Relaxed structures: P-6m2 WN(10-10) on P6/mmm YSi2(10-10)

2 cells of WN(10-10) on 1 of YSi2(10-10), with [1-213] along [0001]; the film is strained by +0.5% and −2.1% in the plane and +1.0% along its normal. The learned potential PET-MAD placed the film on the substrate, for up to three pairs of terminations. DFT then relaxed up to 6 Å on each side of the interface, with the rest of the substrate held and the rest of the film rigid, and the same atoms of each slab alone.

The interface (10 N, 8 Si, 10 W and 4 Y atoms), relaxed in r2SCAN+rVV10:
32
Lattice="3.9753 0 0 0 4.0667 0 0 0 38.4" pbc="T T F"
Si 1.988 4.065 6.631
Y 0.001 2.034 7.715
Si 1.989 4.065 8.908
Si 1.989 2.03 10.109
Y 3.974 4.066 11.311
Si 1.988 2.033 12.425
Si 1.988 0 13.599
Y 0.002 2.033 14.646
Si 1.988 4.065 15.922
Si 1.96 2.03 17.244
Y 3.936 4.056 18.918
Si 1.95 2.023 19.621
N 3.928 4.054 21.386
N 1.94 2.02 21.468
W 3.927 2.02 22.195
W 1.94 4.054 22.193
N 0.938 0.995 23.849
N 2.942 3.046 23.849
W 2.93 1.004 24.612
W 0.949 3.037 24.611
N 1.937 2.019 26.279
N 3.925 4.052 26.279
W 3.926 2.022 27.113
W 1.939 4.055 27.113
N 0.945 1.002 28.755
N 2.933 3.036 28.755
W 2.933 1.004 29.608
W 0.945 3.037 29.608
N 1.937 2.019 31.268
N 3.924 4.052 31.268
W 3.924 2.021 31.993
W 1.936 4.054 31.993

The strained slab of P-6m2 WN(10-10) alone (10 N and 10 W atoms), relaxed in r2SCAN+rVV10:
20
Lattice="3.9753 0 0 0 4.0667 0 0 0 24" pbc="T T F"
N 1.937 2.026 6.723
N 3.924 4.059 6.723
W 3.923 2.025 7.441
W 1.936 4.058 7.441
N 0.942 1.008 9.107
N 2.93 3.042 9.107
W 2.93 1.008 9.886
W 0.943 3.042 9.886
N 1.934 2.023 11.545
N 3.921 4.056 11.545
W 3.923 2.026 12.379
W 1.935 4.059 12.379
N 0.941 1.006 14.021
N 2.929 3.04 14.021
W 2.929 1.008 14.874
W 0.942 3.041 14.874
N 1.933 2.023 16.533
N 3.921 4.056 16.533
W 3.92 2.025 17.259
W 1.933 4.058 17.259
